Relaxed crystal structures

YSc4N5 (P63/mmc), relaxed in r2SCAN:
{"group": "P6_3/mmc", "cell": {"a": 3.79, "c": 22.86}, "sites": [["Y", "2c", "1/3", "2/3", 0.25], ["Sc", "4f", "1/3", "2/3", 0.0486], ["Sc", "4f", "1/3", "2/3", 0.6453], ["N", "2d", "1/3", "2/3", 0.75], ["N", "4f", "1/3", "2/3", 0.1446], ["N", "4f", "1/3", "2/3", 0.549]]}

YSc4N5 (C2/m), relaxed in r2SCAN:
{"group": "C2/m", "cell": {"a": 10.751, "b": 3.24, "c": 7.952, "beta": 119.48}, "sites": [["Y", "2a", 0, 0, 0], ["Sc", "4i", 0.1962, 0, 0.7948], ["Sc", "4i", 0.3979, 0, 0.5942], ["N", "4i", 0.2048, 0, 0.3091], ["N", "4i", 0.3957, 0, 0.1075], ["N", "2c", 0, 0, 0.5]]}

YSc4N5 (I4/m), relaxed in r2SCAN:
{"group": "I4/m", "cell": {"a": 7.243, "c": 4.601}, "sites": [["Y", "2a", 0, 0, 0], ["Sc", "8h", 0.4015, 0.1974, 0], ["N", "8h", 0.3092, 0.8965, 0], ["N", "2b", 0, 0, 0.5]]}

YSc4N5 (P4/nmm), relaxed in r2SCAN:
{"group": "P4/nmm", "origin": 2, "cell": {"a": 3.255, "c": 91.382}, "sites": [["Y", "2c", 0.25, 0.25, 0.0138], ["Y", "2c", 0.25, 0.25, 0.9584], ["Y", "2c", 0.25, 0.25, 0.0692], ["Y", "2c", 0.25, 0.25, 0.9029], ["Sc", "2c", 0.25, 0.25, 0.1232], ["Sc", "2c", 0.25, 0.25, 0.8526], ["Sc", "2c", 0.25, 0.25, 0.1717], ["Sc", "2c", 0.25, 0.25, 0.804], ["Sc", "2c", 0.25, 0.25, 0.2203], ["Sc", "2c", 0.25, 0.25, 0.7554], ["Sc", "2c", 0.25, 0.25, 0.2689], ["Sc", "2c", 0.25, 0.25, 0.7067], ["Sc", "2c", 0.25, 0.25, 0.3176], ["Sc", "2c", 0.25, 0.25, 0.6581], ["Sc", "2c", 0.25, 0.25, 0.3662], ["Sc", "2c", 0.25, 0.25, 0.6095], ["Sc", "2c", 0.25, 0.25, 0.4149], ["Sc", "2c", 0.25, 0.25, 0.5608], ["Sc", "2c", 0.25, 0.25, 0.4635], ["Sc", "2c", 0.25, 0.25, 0.5122], ["N", "2c", 0.25, 0.25, 0.9862], ["N", "2c", 0.25, 0.25, 0.0416], ["N", "2c", 0.25, 0.25, 0.9308], ["N", "2c", 0.25, 0.25, 0.0973], ["N", "2c", 0.25, 0.25, 0.8768], ["N", "2c", 0.25, 0.25, 0.1473], ["N", "2c", 0.25, 0.25, 0.8283], ["N", "2c", 0.25, 0.25, 0.196], ["N", "2c", 0.25, 0.25, 0.7797], ["N", "2c", 0.25, 0.25, 0.2446], ["N", "2c", 0.25, 0.25, 0.7311], ["N", "2c", 0.25, 0.25, 0.2933], ["N", "2c", 0.25, 0.25, 0.6824], ["N", "2c", 0.25, 0.25, 0.3419], ["N", "2c", 0.25, 0.25, 0.6338], ["N", "2c", 0.25, 0.25, 0.3905], ["N", "2c", 0.25, 0.25, 0.5851], ["N", "2c", 0.25, 0.25, 0.4392], ["N", "2c", 0.25, 0.25, 0.5365], ["N", "2c", 0.25, 0.25, 0.4878]]}

YSc4N5 (P-3m1), relaxed in r2SCAN:
{"group": "P-3m1", "cell": {"a": 3.239, "c": 79.359}, "sites": [["Y", "2d", "1/3", "2/3", 0.0184], ["Y", "2c", 0, 0, 0.0551], ["Y", "2d", "1/3", "2/3", 0.9081], ["Sc", "2d", "1/3", "2/3", 0.1265], ["Sc", "2c", 0, 0, 0.159], ["Sc", "2d", "1/3", "2/3", 0.8086], ["Sc", "2d", "1/3", "2/3", 0.2239], ["Sc", "2c", 0, 0, 0.2564], ["Sc", "2d", "1/3", "2/3", 0.7111], ["Sc", "2d", "1/3", "2/3", 0.3214], ["Sc", "2c", 0, 0, 0.3538], ["Sc", "2d", "1/3", "2/3", 0.6137], ["Sc", "2d", "1/3", "2/3", 0.4188], ["Sc", "2c", 0, 0, 0.4513], ["Sc", "2d", "1/3", "2/3", 0.5162], ["N", "1a", 0, 0, 0], ["N", "2d", "1/3", "2/3", 0.9632], ["N", "2d", "1/3", "2/3", 0.0735], ["N", "2c", 0, 0, 0.1102], ["N", "2d", "1/3", "2/3", 0.8573], ["N", "2d", "1/3", "2/3", 0.1752], ["N", "2c", 0, 0, 0.2077], ["N", "2d", "1/3", "2/3", 0.7598], ["N", "2d", "1/3", "2/3", 0.2726], ["N", "2c", 0, 0, 0.3051], ["N", "2d", "1/3", "2/3", 0.6624], ["N", "2d", "1/3", "2/3", 0.3701], ["N", "2c", 0, 0, 0.4026], ["N", "2d", "1/3", "2/3", 0.565], ["N", "2d", "1/3", "2/3", 0.4675], ["N", "1b", 0, 0, 0.5]]}

YSc4N5 (P-1), relaxed in r2SCAN:
{"group": "P-1", "cell": {"a": 5.619, "b": 6.485, "c": 7.247, "alpha": 102.88, "beta": 82.56, "gamma": 73.21}, "sites": [["Y", "2i", 0.3991, 0.2022, 0.203], ["Sc", "1a", 0, 0, 0], ["Sc", "1c", 0, 0.5, 0], ["Sc", "2i", 0.1952, 0.1018, 0.602], ["Sc", "2i", 0.6008, 0.3006, 0.7969], ["Sc", "2i", 0.7999, 0.3999, 0.3994], ["N", "2i", 0.0916, 0.0463, 0.3005], ["N", "2i", 0.2905, 0.1567, 0.8948], ["N", "2i", 0.5034, 0.2543, 0.5092], ["N", "2i", 0.7075, 0.3532, 0.0979], ["N", "2i", 0.9074, 0.4408, 0.6942]]}

YSc4N5 (C2/m), relaxed in r2SCAN:
{"group": "C2/m", "cell": {"a": 10.749, "b": 3.241, "c": 14.138, "beta": 101.9}, "sites": [["Y", "4i", 0.301, 0, 0.1049], ["Sc", "2a", 0, 0, 0], ["Sc", "2d", 0.5, 0, 0.5], ["Sc", "4i", 0.5993, 0, 0.2065], ["Sc", "4i", 0.9011, 0, 0.3069], ["Sc", "4i", 0.2001, 0, 0.4024], ["N", "4i", 0.6422, 0, 0.0518], ["N", "4i", 0.9584, 0, 0.1577], ["N", "4i", 0.2509, 0, 0.2587], ["N", "4i", 0.5502, 0, 0.3538], ["N", "4i", 0.8506, 0, 0.4513]]}

YSc4N5 (P63/mmc), relaxed in r2SCAN:
{"group": "P6_3/mmc", "cell": {"a": 3.223, "c": 26.596}, "sites": [["Y", "2d", "1/3", "2/3", 0.75], ["Sc", "4f", "1/3", "2/3", 0.0486], ["Sc", "4e", 0, 0, 0.1456], ["N", "2a", 0, 0, 0], ["N", "4f", "1/3", "2/3", 0.5971], ["N", "4f", "1/3", "2/3", 0.194]]}

YN (P63/mmc), relaxed in r2SCAN:
{"group": "P6_3/mmc", "cell": {"a": 3.377, "c": 5.886}, "sites": [["Y", "2c", "1/3", "2/3", 0.25], ["N", "2a", 0, 0, 0]]}

YSc4N5 (C2/m), relaxed in r2SCAN:
{"group": "C2/m", "cell": {"a": 26.523, "b": 3.239, "c": 11.237, "beta": 94.08}, "sites": [["Y", "4i", 0.3006, 0, 0.5506], ["Y", "4i", 0.9024, 0, 0.653], ["Sc", "2a", 0, 0, 0], ["Sc", "2c", 0, 0, 0.5], ["Sc", "4i", 0.1004, 0, 0.852], ["Sc", "4i", 0.1992, 0, 0.707], ["Sc", "4i", 0.4008, 0, 0.3932], ["Sc", "4i", 0.4975, 0, 0.2453], ["Sc", "4i", 0.5997, 0, 0.0945], ["Sc", "4i", 0.7, 0, 0.9504], ["Sc", "4i", 0.7997, 0, 0.807], ["N", "4i", 0.5504, 0, 0.9249], ["N", "4i", 0.6495, 0, 0.779], ["N", "4i", 0.7485, 0, 0.6352], ["N", "4i", 0.8522, 0, 0.465], ["N", "4i", 0.9499, 0, 0.3204], ["N", "4i", 0.0479, 0, 0.1682], ["N", "4i", 0.1496, 0, 0.0228], ["N", "4i", 0.2494, 0, 0.879], ["N", "4i", 0.349, 0, 0.7365], ["N", "4i", 0.453, 0, 0.5721]]}

YSc4N5 (R-3m), relaxed in r2SCAN:
{"group": "R-3m", "cell": {"a": 3.239, "c": 79.362}, "sites": [["Y", "6c", 0, 0, 0.2987], ["Sc", "3a", 0, 0, 0], ["Sc", "6c", 0, 0, 0.4026], ["Sc", "6c", 0, 0, 0.1017], ["Sc", "6c", 0, 0, 0.1991], ["Sc", "3b", 0, 0, 0.5], ["N", "6c", 0, 0, 0.3496], ["N", "6c", 0, 0, 0.053], ["N", "6c", 0, 0, 0.2479], ["N", "6c", 0, 0, 0.4513], ["N", "6c", 0, 0, 0.1504]]}
